Relaxed structures: R-3c Zr3O(10-11) on Cmce LaOS(110)

4 cells of Zr3O(10-11) on 3 of LaOS(110), with [1-210] along [001]; the film is strained by +4.9% and −0.1% in the plane and −1.9% along its normal. The learned potential PET-MAD placed the film on the substrate, for up to three pairs of terminations. DFT then relaxed up to 6 Å on each side of the interface, with the rest of the substrate held and the rest of the film rigid, and the same atoms of each slab alone.

The interface (42 La, 62 O, 42 S and 60 Zr atoms), relaxed in r2SCAN+rVV10:
206
Lattice="5.9226 0 0 0 21.69 0 0 0 43.2" pbc="T T F"
S 3.828 0.259 6.93
S 3.828 7.489 6.93
S 3.828 14.719 6.93
La 0.01 5.305 7.267
La 0.01 12.535 7.267
La 0.01 19.765 7.267
O 4.545 3.823 7.924
O 4.545 11.053 7.924
O 4.545 18.283 7.924
O 1.356 3.751 7.992
O 1.356 10.981 7.992
O 1.356 18.211 7.992
S 2.324 7.078 8.357
S 2.324 14.308 8.357
S 2.324 21.538 8.357
La 5.885 2.023 8.694
La 5.885 9.253 8.694
La 5.885 16.483 8.694
La 2.954 4.139 9.606
La 2.954 11.369 9.606
La 2.954 18.599 9.606
S 5.21 6.43 9.858
S 5.21 13.66 9.858
S 5.21 20.89 9.858
O 4.437 2.459 10.482
O 4.437 9.689 10.482
O 4.437 16.919 10.482
O 1.469 2.421 10.553
O 1.469 9.651 10.553
O 1.469 16.881 10.553
S 0.779 5.774 11.196
S 0.779 13.004 11.196
S 0.779 20.234 11.196
La 2.952 0.781 11.38
La 2.952 8.011 11.38
La 2.952 15.242 11.38
La 0 2.924 12.337
La 0 10.154 12.337
La 0 17.384 12.337
S 3.702 5.163 12.533
S 3.702 12.393 12.533
S 3.702 19.623 12.533
O 1.481 1.231 13.237
O 4.442 1.258 13.178
O 1.481 8.461 13.237
O 4.442 8.488 13.178
O 1.481 15.691 13.237
O 4.442 15.718 13.178
S 2.221 4.557 13.882
S 2.221 11.787 13.882
S 2.221 19.017 13.882
La 0 6.795 14.077
La 0 14.025 14.077
La 0 21.255 14.077
La 2.961 1.709 15.041
La 2.961 8.939 15.041
La 2.961 16.169 15.041
S 5.182 3.948 15.236
S 5.182 11.178 15.236
S 5.182 18.408 15.236
O 1.481 0.016 15.94
O 4.442 0.043 15.881
O 1.481 7.246 15.94
O 4.442 7.273 15.881
O 1.481 14.476 15.94
O 4.442 14.503 15.881
S 0.741 3.342 16.585
S 0.741 10.572 16.585
S 0.741 17.802 16.585
La 2.961 5.58 16.78
La 2.961 12.81 16.78
La 2.961 20.04 16.78
La 0 0.494 17.744
La 0 7.725 17.744
La 0 14.954 17.744
S 3.702 2.733 17.939
S 3.702 9.963 17.939
S 3.702 17.193 17.939
O 1.481 6.032 18.643
O 4.442 6.058 18.584
O 1.481 13.262 18.643
O 4.442 13.288 18.584
O 1.481 20.491 18.643
O 4.442 20.518 18.584
S 2.221 2.127 19.288
S 2.221 9.357 19.288
S 2.221 16.587 19.288
La 0 4.365 19.483
La 0 11.595 19.483
La 0 18.825 19.483
La 2.949 6.606 20.368
La 2.932 20.999 20.419
La 3.047 13.724 20.465
S 5.275 8.481 20.676
S 5.144 1.525 20.819
S 5.145 15.929 20.842
O 4.274 19.286 21.178
O 4.405 4.988 21.294
O 1.766 11.945 21.316
O 4.759 12.173 21.432
O 1.307 19.335 21.358
O 1.454 4.873 21.473
La 3.418 10.275 21.883
S 0.909 0.873 21.953
S 0.757 15.151 22.102
La 2.598 17.605 22.138
La 3.121 3.409 22.479
S 1.908 8.085 22.591
La 5.867 5.888 22.911
La 5.59 19.7 23.093
La 0.691 12.421 23.288
O 4.127 17.989 23.635
O 5.089 3.763 23.718
O 1.001 17.872 24.034
S 3.639 0.047 24.126
O 2.704 11.18 24.071
S 2.938 14.281 24.098
La 0.092 1.851 24.466
La 5.079 16.201 24.506
O 2.219 2.984 24.812
S 2.316 5.92 25.015
S 4.704 8.07 24.956
La 1.8 9.294 25.05
O 5.679 11.019 25.409
Zr 3.813 12.255 25.63
S 0.759 20.733 25.735
S 0.005 13.814 25.813
Zr 1.127 18.199 26.046
Zr 3.223 1.726 26.146
Zr 0.548 7.032 26.412
Zr 1.511 4.106 26.6
Zr 4.36 20.499 26.602
Zr 2.216 14.843 26.789
O 2.756 10.774 26.942
O 5.885 16.576 26.943
Zr 4.851 9.649 27.001
O 5.597 5.313 27.194
O 2.708 0.067 27.377
Zr 3.539 6.512 27.388
Zr 0.802 11.945 27.363
Zr 3.919 17.561 27.508
Zr 0.64 1.039 27.621
Zr 5.025 14.672 28.046
Zr 4.78 3.631 28.255
Zr 1.974 9.112 28.358
Zr 1.918 19.955 28.364
Zr 3.739 11.763 28.854
Zr 0.938 17.027 28.929
Zr 3.741 0.753 29.111
Zr 0.765 6.133 29.108
O 5.73 12.831 29.242
O 5.667 1.953 29.433
O 2.749 7.3 29.403
O 2.855 18.236 29.416
Zr 1.762 3.13 29.755
Zr 4.713 8.447 29.801
Zr 1.709 13.991 29.768
Zr 4.802 19.434 29.776
Zr 0.603 11.036 30.446
Zr 3.588 5.619 30.539
Zr 3.673 16.433 30.467
Zr 0.654 0.241 30.604
Zr 4.723 13.544 31.226
Zr 4.743 2.74 31.321
Zr 1.774 8.142 31.324
Zr 1.829 18.961 31.327
O 2.751 3.915 31.669
O 5.713 9.337 31.669
O 2.751 14.76 31.669
O 5.713 20.182 31.669
Zr 0.755 5.121 32.027
Zr 3.717 10.543 32.027
Zr 0.755 15.966 32.027
Zr 3.717 21.388 32.027
Zr 1.884 2.219 32.835
Zr 4.845 7.641 32.835
Zr 1.884 13.064 32.835
Zr 4.845 18.486 32.835
Zr 3.75 4.721 33.524
Zr 0.789 10.143 33.524
Zr 3.75 15.566 33.524
Zr 0.789 20.988 33.524
O 2.69 0.449 33.956
O 5.652 5.871 33.956
O 2.69 11.294 33.956
O 5.652 16.716 33.956
Zr 4.643 1.552 34.357
Zr 1.681 6.975 34.357
Zr 4.643 12.397 34.357
Zr 1.681 17.82 34.357
Zr 0.593 4.09 35.036
Zr 3.554 9.513 35.036
Zr 0.593 14.935 35.036
Zr 3.554 20.358 35.036
Zr 1.524 1.238 35.794
Zr 4.485 6.661 35.794
Zr 1.524 12.083 35.794
Zr 4.485 17.506 35.794
O 5.671 2.438 36.148
O 2.709 7.86 36.148
O 5.671 13.283 36.148
O 2.709 18.705 36.148
Zr 3.786 3.46 36.323
Zr 0.825 8.883 36.323
Zr 3.786 14.305 36.323
Zr 0.825 19.728 36.323

The strained slab of R-3c Zr3O(10-11) alone (20 O and 60 Zr atoms), relaxed in r2SCAN+rVV10:
80
Lattice="5.9226 0 0 0 21.69 0 0 0 24" pbc="T T F"
Zr 3.779 1.681 6.918
Zr 0.817 7.104 6.918
Zr 3.779 12.526 6.918
Zr 0.818 17.948 6.918
Zr 1.708 4.043 7.692
Zr 4.67 9.465 7.692
Zr 1.708 14.887 7.691
Zr 4.67 20.31 7.692
O 2.751 0.059 7.834
O 5.713 5.482 7.834
O 2.751 10.904 7.834
O 5.712 16.327 7.834
Zr 0.757 1.117 8.231
Zr 3.718 6.54 8.231
Zr 0.757 11.962 8.231
Zr 3.718 17.385 8.231
Zr 4.882 3.665 8.992
Zr 1.921 9.087 8.992
Zr 4.882 14.51 8.993
Zr 1.921 19.932 8.992
Zr 3.761 0.75 9.75
Zr 0.8 6.173 9.75
Zr 3.761 11.595 9.75
Zr 0.8 17.018 9.75
O 5.693 1.896 10.156
O 2.732 7.319 10.156
O 5.693 12.742 10.156
O 2.732 18.164 10.156
Zr 1.688 3.037 10.569
Zr 4.649 8.46 10.569
Zr 1.688 13.883 10.569
Zr 4.649 19.305 10.569
Zr 0.61 0.113 11.251
Zr 3.571 5.536 11.251
Zr 0.61 10.959 11.251
Zr 3.571 16.381 11.251
Zr 4.699 2.657 12.063
Zr 1.738 8.08 12.063
Zr 4.699 13.502 12.063
Zr 1.738 18.925 12.063
O 2.698 3.863 12.428
O 5.659 9.285 12.428
O 2.698 14.708 12.428
O 5.659 20.13 12.428
Zr 0.702 5.069 12.786
Zr 3.663 10.492 12.786
Zr 0.702 15.914 12.786
Zr 3.663 21.337 12.786
Zr 1.831 2.167 13.594
Zr 4.792 7.589 13.594
Zr 1.831 13.012 13.594
Zr 4.792 18.434 13.594
Zr 3.696 4.669 14.283
Zr 0.735 10.091 14.283
Zr 3.696 15.514 14.283
Zr 0.735 20.936 14.283
O 2.637 0.397 14.715
O 5.598 5.82 14.715
O 2.637 11.242 14.715
O 5.598 16.665 14.715
Zr 4.589 1.5 15.116
Zr 1.628 6.923 15.116
Zr 4.589 12.345 15.116
Zr 1.628 17.768 15.116
Zr 0.54 4.038 15.795
Zr 3.501 9.461 15.795
Zr 0.54 14.883 15.795
Zr 3.501 20.306 15.795
Zr 1.47 1.186 16.553
Zr 4.431 6.609 16.553
Zr 1.47 12.031 16.553
Zr 4.431 17.454 16.553
O 5.617 2.386 16.907
O 2.656 7.808 16.907
O 5.617 13.231 16.907
O 2.656 18.653 16.907
Zr 3.732 3.408 17.082
Zr 0.771 8.831 17.082
Zr 3.732 14.253 17.082
Zr 0.771 19.676 17.082

The interface (42 La, 62 O, 42 S and 60 Zr atoms), relaxed in r2SCAN+rVV10:
206
Lattice="5.9226 0 0 0 21.69 0 0 0 43.2" pbc="T T F"
S 3.828 0.259 6.725
S 3.828 7.489 6.725
S 3.828 14.719 6.725
La 0.01 5.305 7.062
La 0.01 12.535 7.062
La 0.01 19.765 7.062
O 4.545 3.823 7.719
O 4.545 11.053 7.719
O 4.545 18.283 7.719
O 1.356 3.751 7.787
O 1.356 10.981 7.787
O 1.356 18.211 7.787
S 2.324 7.078 8.152
S 2.324 14.308 8.152
S 2.324 21.538 8.152
La 5.885 2.023 8.489
La 5.885 9.253 8.489
La 5.885 16.483 8.489
La 2.954 4.139 9.401
La 2.954 11.369 9.401
La 2.954 18.599 9.401
S 5.21 6.43 9.653
S 5.21 13.66 9.653
S 5.21 20.89 9.653
O 1.469 2.421 10.348
O 4.437 2.459 10.277
O 1.469 9.651 10.348
O 4.437 9.689 10.277
O 1.469 16.881 10.348
O 4.437 16.919 10.277
S 0.779 5.774 10.991
S 0.779 13.004 10.991
S 0.779 20.234 10.991
La 2.952 0.781 11.175
La 2.952 8.011 11.175
La 2.952 15.242 11.175
La 0 2.924 12.132
La 0 10.154 12.132
La 0 17.384 12.132
S 3.702 5.163 12.328
S 3.702 12.393 12.328
S 3.702 19.623 12.328
O 1.481 1.231 13.032
O 4.442 1.258 12.973
O 1.481 8.461 13.032
O 4.442 8.488 12.973
O 1.481 15.691 13.032
O 4.442 15.718 12.973
S 2.221 4.557 13.677
S 2.221 11.787 13.677
S 2.221 19.017 13.677
La 0 6.795 13.872
La 0 14.025 13.872
La 0 21.255 13.872
La 2.961 1.709 14.836
La 2.961 8.939 14.836
La 2.961 16.169 14.836
S 5.182 3.948 15.031
S 5.182 11.178 15.031
S 5.182 18.408 15.031
O 1.481 0.016 15.735
O 4.442 0.043 15.676
O 1.481 7.246 15.735
O 4.442 7.273 15.676
O 1.481 14.476 15.735
O 4.442 14.503 15.676
S 0.741 3.342 16.38
S 0.741 10.572 16.38
S 0.741 17.802 16.38
La 2.961 5.58 16.575
La 2.961 12.81 16.575
La 2.961 20.04 16.575
La 0 0.494 17.539
La 0 7.725 17.539
La 0 14.954 17.539
S 3.702 2.733 17.734
S 3.702 9.963 17.734
S 3.702 17.193 17.734
O 1.481 6.032 18.438
O 4.442 6.058 18.379
O 1.481 13.262 18.438
O 4.442 13.288 18.379
O 1.481 20.491 18.438
O 4.442 20.518 18.379
S 2.221 2.127 19.083
S 2.221 9.357 19.083
S 2.221 16.587 19.083
La 0 4.365 19.279
La 0 11.595 19.279
La 0 18.825 19.279
La 2.957 6.531 20.204
La 2.973 13.83 20.225
La 2.974 20.929 20.297
S 5.058 8.794 20.497
S 5.24 1.491 20.641
S 5.241 15.881 20.588
O 4.425 4.876 21.014
O 1.509 4.774 21.115
O 1.461 12.1 21.081
O 4.531 19.321 21.064
O 4.427 12.117 21.193
O 1.572 19.181 21.191
S 0.809 8.071 21.55
La 3.229 17.466 21.785
S 0.872 0.971 21.999
La 2.846 10.51 22.037
La 3.087 3.249 22.064
S 1.931 14.953 22.747
La 5.917 5.446 22.764
La 0.053 12.665 22.904
La 0.133 19.804 22.978
S 3.074 7.262 23.413
O 1.099 10.684 23.403
O 4.79 3.614 23.534
S 3.337 20.95 23.616
O 4.612 17.999 23.754
La 5.563 9.073 23.942
O 1.806 4.273 24.079
O 4.391 11.068 24.207
La 0.398 2.527 24.834
La 0.25 16.271 24.837
O 1.264 18.449 24.849
Zr 3.313 18.625 25.234
S 0.491 21.459 25.336
Zr 2.328 5.72 25.418
S 5.845 6.601 25.372
S 3.12 16.072 25.549
S 1.103 12.869 25.919
Zr 4.066 21.591 26
Zr 4.87 11.217 26.252
O 5.332 3.869 26.642
O 2.695 9.6 26.599
O 2.526 20.224 26.606
O 5.294 15.001 26.745
Zr 0.458 19.207 26.803
Zr 1.033 8.423 26.914
Zr 3.484 13.906 26.932
Zr 3.552 2.927 27.063
Zr 1.547 0.395 27.644
Zr 4.876 5.755 27.585
Zr 1.912 11.196 27.692
Zr 4.51 16.743 27.689
Zr 3.833 8.729 28.177
Zr 0.61 3.288 28.319
Zr 0.464 14.128 28.265
Zr 3.499 19.575 28.379
O 5.715 7.536 28.615
O 5.47 18.431 28.744
O 2.51 2.082 28.821
O 2.511 13.02 28.765
Zr 4.462 0.888 29.14
Zr 1.756 6.324 29.057
Zr 1.508 17.229 29.143
Zr 4.48 11.868 29.196
Zr 0.539 9.317 29.852
Zr 3.351 14.721 29.907
Zr 0.43 20.119 29.903
Zr 3.438 3.809 29.958
Zr 4.594 6.809 30.605
Zr 1.528 1.336 30.667
Zr 1.525 12.226 30.662
Zr 4.503 17.62 30.672
O 5.491 0.15 31.038
O 2.609 5.602 31.013
O 5.519 10.991 31.019
O 2.511 16.432 31.029
Zr 0.565 4.4 31.418
Zr 3.527 9.823 31.418
Zr 0.565 15.245 31.418
Zr 3.527 20.668 31.418
Zr 4.659 1.861 32.187
Zr 1.698 7.284 32.187
Zr 4.659 12.706 32.187
Zr 1.698 18.128 32.187
Zr 3.57 4.771 32.886
Zr 0.609 10.193 32.886
Zr 3.57 15.616 32.886
Zr 0.609 21.038 32.886
O 5.504 3.635 33.298
O 2.543 9.057 33.298
O 5.504 14.48 33.298
O 2.543 19.902 33.298
Zr 1.547 2.466 33.66
Zr 4.508 7.889 33.66
Zr 1.547 13.311 33.66
Zr 4.508 18.734 33.66
Zr 0.404 5.388 34.522
Zr 3.366 10.81 34.522
Zr 0.404 16.233 34.522
Zr 3.366 21.656 34.522
Zr 4.515 2.835 35.185
Zr 1.554 8.258 35.185
Zr 4.515 13.68 35.185
Zr 1.554 19.103 35.185
O 2.53 1.738 35.598
O 5.491 7.16 35.598
O 2.53 12.583 35.598
O 5.491 18.005 35.598
Zr 0.523 0.392 35.739
Zr 3.484 5.814 35.739
Zr 0.523 11.237 35.739
Zr 3.484 16.66 35.739
Zr 1.455 3.319 36.537
Zr 4.417 8.741 36.537
Zr 1.455 14.164 36.537
Zr 4.417 19.586 36.537

The strained slab of R-3c Zr3O(10-11) alone (20 O and 60 Zr atoms), relaxed in r2SCAN+rVV10:
80
Lattice="5.9226 0 0 0 21.69 0 0 0 24" pbc="T T F"
Zr 1.541 5.117 6.85
Zr 4.502 10.54 6.85
Zr 1.541 15.963 6.85
Zr 4.502 21.385 6.85
O 5.578 4.116 7.088
O 2.617 9.538 7.088
O 5.578 14.961 7.088
O 2.617 20.383 7.088
Zr 3.761 2.927 7.457
Zr 0.799 8.349 7.457
Zr 3.761 13.772 7.457
Zr 0.799 19.194 7.457
Zr 1.818 0.329 8.195
Zr 4.779 5.752 8.195
Zr 1.818 11.174 8.195
Zr 4.779 16.597 8.195
Zr 0.704 3.204 8.844
Zr 3.665 8.626 8.844
Zr 0.704 14.049 8.844
Zr 3.665 19.471 8.844
O 2.656 2.095 9.252
O 5.617 7.517 9.252
O 2.656 12.94 9.252
O 5.617 18.362 9.252
Zr 4.581 0.901 9.675
Zr 1.62 6.323 9.675
Zr 4.581 11.746 9.675
Zr 1.62 17.168 9.675
Zr 3.5 3.843 10.41
Zr 0.539 9.266 10.41
Zr 3.5 14.688 10.41
Zr 0.539 20.111 10.41
Zr 1.641 1.339 11.2
Zr 4.602 6.762 11.2
Zr 1.641 12.184 11.2
Zr 4.602 17.607 11.2
O 5.576 0.125 11.561
O 2.615 5.547 11.561
O 5.576 10.97 11.561
O 2.615 16.392 11.561
Zr 0.627 4.357 11.956
Zr 3.588 9.78 11.956
Zr 0.627 15.202 11.956
Zr 3.588 20.625 11.956
Zr 4.72 1.818 12.724
Zr 1.759 7.24 12.724
Zr 4.72 12.663 12.724
Zr 1.759 18.085 12.724
Zr 3.632 4.728 13.424
Zr 0.67 10.15 13.424
Zr 3.632 15.573 13.424
Zr 0.67 20.995 13.424
O 5.566 3.591 13.836
O 2.604 9.014 13.836
O 5.566 14.437 13.836
O 2.604 19.859 13.836
Zr 1.608 2.423 14.198
Zr 4.57 7.846 14.198
Zr 1.608 13.268 14.198
Zr 4.57 18.691 14.198
Zr 0.466 5.345 15.059
Zr 3.427 10.767 15.059
Zr 0.466 16.19 15.059
Zr 3.427 21.612 15.059
Zr 4.576 2.792 15.723
Zr 1.615 8.215 15.723
Zr 4.576 13.637 15.723
Zr 1.615 19.06 15.723
O 2.592 1.695 16.136
O 5.553 7.117 16.136
O 2.592 12.54 16.136
O 5.553 17.962 16.136
Zr 0.584 0.349 16.277
Zr 3.545 5.771 16.277
Zr 0.584 11.194 16.277
Zr 3.545 16.616 16.277
Zr 1.517 3.275 17.075
Zr 4.478 8.698 17.075
Zr 1.517 14.12 17.075
Zr 4.478 19.543 17.075

The interface (42 La, 62 O, 42 S and 60 Zr atoms), relaxed in r2SCAN+rVV10:
206
Lattice="5.9226 0 0 0 21.69 0 0 0 43.2" pbc="T T F"
S 3.828 0.259 6.662
S 3.828 7.489 6.662
S 3.828 14.719 6.662
La 0.01 5.305 6.999
La 0.01 12.535 6.999
La 0.01 19.765 6.999
O 1.356 3.751 7.723
O 4.545 3.823 7.656
O 1.356 10.981 7.723
O 4.545 11.053 7.656
O 1.356 18.211 7.723
O 4.545 18.283 7.656
S 2.324 7.078 8.089
S 2.324 14.308 8.089
S 2.324 21.538 8.089
La 5.885 2.023 8.426
La 5.885 9.253 8.426
La 5.885 16.483 8.426
La 2.954 4.139 9.338
La 2.954 11.369 9.338
La 2.954 18.599 9.338
S 5.21 6.43 9.59
S 5.21 13.66 9.59
S 5.21 20.89 9.59
O 4.437 2.459 10.214
O 4.437 9.689 10.214
O 4.437 16.919 10.214
O 1.469 2.421 10.284
O 1.469 9.651 10.284
O 1.469 16.881 10.284
S 0.779 5.774 10.928
S 0.779 13.004 10.928
S 0.779 20.234 10.928
La 2.952 0.781 11.112
La 2.952 8.011 11.112
La 2.952 15.242 11.112
La 0 2.924 12.069
La 0 10.154 12.069
La 0 17.384 12.069
S 3.702 5.163 12.264
S 3.702 12.393 12.264
S 3.702 19.623 12.264
O 4.442 1.258 12.909
O 4.442 8.488 12.909
O 4.442 15.718 12.909
O 1.481 1.231 12.969
O 1.481 8.461 12.969
O 1.481 15.691 12.969
S 2.221 4.557 13.613
S 2.221 11.787 13.613
S 2.221 19.017 13.613
La 0 6.795 13.809
La 0 14.025 13.809
La 0 21.255 13.809
La 2.961 1.709 14.773
La 2.961 8.939 14.773
La 2.961 16.169 14.773
S 5.182 3.948 14.968
S 5.182 11.178 14.968
S 5.182 18.408 14.968
O 4.442 0.043 15.613
O 4.442 7.273 15.613
O 4.442 14.503 15.613
O 1.481 0.016 15.672
O 1.481 7.246 15.672
O 1.481 14.476 15.672
S 0.741 3.342 16.317
S 0.741 10.572 16.317
S 0.741 17.802 16.317
La 2.961 5.58 16.512
La 2.961 12.81 16.512
La 2.961 20.04 16.512
La 0 0.494 17.476
La 0 7.725 17.476
La 0 14.954 17.476
S 3.702 2.733 17.671
S 3.702 9.963 17.671
S 3.702 17.193 17.671
O 4.442 6.058 18.316
O 4.442 13.288 18.316
O 4.442 20.518 18.316
O 1.481 6.032 18.375
O 1.481 13.262 18.375
O 1.481 20.491 18.375
S 2.221 2.127 19.02
S 2.221 9.357 19.02
S 2.221 16.587 19.02
La 0 4.365 19.215
La 0 11.595 19.215
La 0 18.825 19.215
La 2.9 6.569 20.164
S 5.165 8.746 20.229
La 3.035 13.815 20.175
La 2.961 20.938 20.225
S 5.194 15.905 20.448
S 5.168 1.497 20.601
O 4.307 4.876 20.972
O 4.52 19.325 21.015
O 1.328 4.874 21.132
O 1.638 11.992 21.064
O 4.613 12.131 21.102
O 1.533 19.178 21.109
S 0.805 8.239 21.551
La 3.221 10.323 21.747
La 3.174 17.459 21.674
S 0.801 0.901 21.926
La 2.87 3.328 21.99
S 1.726 15.201 22.701
La 5.594 5.57 22.826
La 0.371 12.55 22.886
La 0.076 19.673 22.894
S 3.161 7.518 23.116
O 4.548 3.584 23.469
O 4.948 10.576 23.647
S 3.231 20.727 23.604
O 2.062 10.794 23.823
O 4.467 17.805 23.752
O 1.312 4.394 24.13
La 0.596 8.935 24.302
S 3.988 13.494 24.431
La 0.179 2.431 24.666
La 5.899 16.139 24.808
O 1.162 18.322 24.906
Zr 3.61 11.123 25.078
Zr 3.17 18.585 25.157
S 0.344 21.296 25.211
O 5.664 6.747 25.509
O 2.469 1.495 25.663
Zr 3.912 0.022 25.929
Zr 1.4 5.443 25.907
S 0.922 13.533 25.974
S 2.45 7.618 26.629
Zr 0.243 19.178 26.728
Zr 3.3 14.022 26.83
Zr 3.097 3.024 26.869
Zr 0.044 8.474 27.069
O 3.257 11.612 27.099
Zr 4.405 5.932 27.172
O 0.267 16.939 27.2
Zr 1.209 0.562 27.426
Zr 1.111 11.483 27.601
Zr 4.168 16.905 27.697
O 5.144 21.005 27.838
O 2.304 4.821 27.878
O 2.397 15.588 27.976
O 5.287 10.286 28.118
Zr 3.251 9.333 28.218
Zr 3.237 19.857 28.246
Zr 0.337 3.655 28.269
Zr 0.271 14.566 28.279
Zr 4.403 1.136 28.989
Zr 1.547 6.609 28.987
Zr 4.358 12.068 29.028
Zr 1.419 17.382 28.976
Zr 0.306 20.28 29.733
Zr 3.321 4.091 29.775
Zr 0.339 9.523 29.904
Zr 3.27 14.883 29.861
O 2.368 8.331 30.097
O 5.282 2.863 30.152
O 5.289 13.737 30.166
O 2.275 19.13 30.156
Zr 1.324 1.679 30.52
Zr 4.364 7.132 30.46
Zr 1.307 12.548 30.549
Zr 4.251 17.965 30.573
Zr 0.223 4.605 31.3
Zr 3.184 10.028 31.3
Zr 0.223 15.45 31.3
Zr 3.184 20.873 31.3
Zr 4.311 2.098 32.045
Zr 1.35 7.52 32.045
Zr 4.311 12.943 32.045
Zr 1.35 18.365 32.045
O 2.338 0.926 32.422
O 5.299 6.349 32.422
O 2.338 11.771 32.422
O 5.299 17.194 32.422
Zr 3.336 5.146 32.862
Zr 0.374 10.569 32.862
Zr 3.336 15.992 32.862
Zr 0.374 21.414 32.862
Zr 1.459 2.68 33.561
Zr 4.421 8.102 33.561
Zr 1.459 13.525 33.561
Zr 4.421 18.947 33.561
Zr 3.318 0.223 34.332
Zr 0.357 5.645 34.332
Zr 3.318 11.068 34.332
Zr 0.357 16.49 34.332
O 2.281 4.408 34.735
O 5.242 9.831 34.735
O 2.281 15.253 34.735
O 5.242 20.676 34.735
Zr 4.403 3.174 35.103
Zr 1.442 8.597 35.103
Zr 4.403 14.019 35.103
Zr 1.442 19.442 35.103
Zr 0.411 0.724 35.744
Zr 3.373 6.146 35.744
Zr 0.411 11.569 35.744
Zr 3.373 16.991 35.744
Zr 1.236 3.657 36.464
Zr 4.197 9.08 36.464
Zr 1.236 14.502 36.464
Zr 4.197 19.925 36.464

The strained slab of R-3c Zr3O(10-11) alone (20 O and 60 Zr atoms), relaxed in r2SCAN+rVV10:
80
Lattice="5.9226 0 0 0 21.69 0 0 0 24" pbc="T T F"
O 2.614 1.273 6.632
O 5.576 6.696 6.633
O 2.615 12.118 6.633
O 5.576 17.541 6.633
Zr 4.117 0.017 7.052
Zr 1.156 5.44 7.052
Zr 4.117 10.862 7.052
Zr 1.156 16.285 7.052
Zr 3.097 2.994 7.721
Zr 0.135 8.416 7.721
Zr 3.096 13.839 7.721
Zr 0.135 19.261 7.721
Zr 1.199 0.58 8.107
Zr 4.16 6.002 8.107
Zr 1.199 11.424 8.107
Zr 4.16 16.847 8.107
O 2.201 4.715 8.786
O 5.162 10.138 8.786
O 2.201 15.56 8.786
O 5.162 20.983 8.786
Zr 0.193 3.521 9.173
Zr 3.154 8.943 9.172
Zr 0.193 14.366 9.173
Zr 3.154 19.788 9.173
Zr 4.318 1.046 9.925
Zr 1.357 6.468 9.925
Zr 4.318 11.891 9.925
Zr 1.357 17.313 9.925
Zr 3.22 3.989 10.665
Zr 0.259 9.412 10.665
Zr 3.22 14.835 10.665
Zr 0.259 20.257 10.665
O 5.203 2.76 11.062
O 2.242 8.183 11.062
O 5.203 13.606 11.062
O 2.242 19.028 11.062
Zr 1.283 1.561 11.405
Zr 4.244 6.984 11.405
Zr 1.283 12.406 11.405
Zr 4.244 17.829 11.405
Zr 0.153 4.481 12.189
Zr 3.115 9.904 12.189
Zr 0.153 15.327 12.189
Zr 3.115 20.749 12.189
Zr 4.242 1.974 12.935
Zr 1.281 7.396 12.935
Zr 4.242 12.819 12.935
Zr 1.281 18.241 12.935
O 2.269 0.802 13.312
O 5.23 6.225 13.312
O 2.269 11.647 13.312
O 5.23 17.07 13.312
Zr 3.266 5.023 13.752
Zr 0.305 10.445 13.752
Zr 3.266 15.868 13.752
Zr 0.305 21.29 13.752
Zr 1.39 2.556 14.451
Zr 4.351 7.979 14.451
Zr 1.39 13.401 14.451
Zr 4.351 18.823 14.451
Zr 3.249 0.099 15.222
Zr 0.288 5.521 15.222
Zr 3.249 10.944 15.222
Zr 0.288 16.366 15.222
O 2.212 4.284 15.624
O 5.173 9.707 15.624
O 2.212 15.129 15.624
O 5.173 20.552 15.624
Zr 4.334 3.05 15.993
Zr 1.373 8.473 15.993
Zr 4.334 13.895 15.993
Zr 1.373 19.318 15.993
Zr 0.342 0.6 16.634
Zr 3.304 6.023 16.634
Zr 0.342 11.445 16.634
Zr 3.304 16.868 16.634
Zr 1.167 3.533 17.353
Zr 4.128 8.956 17.353
Zr 1.167 14.378 17.353
Zr 4.128 19.801 17.353
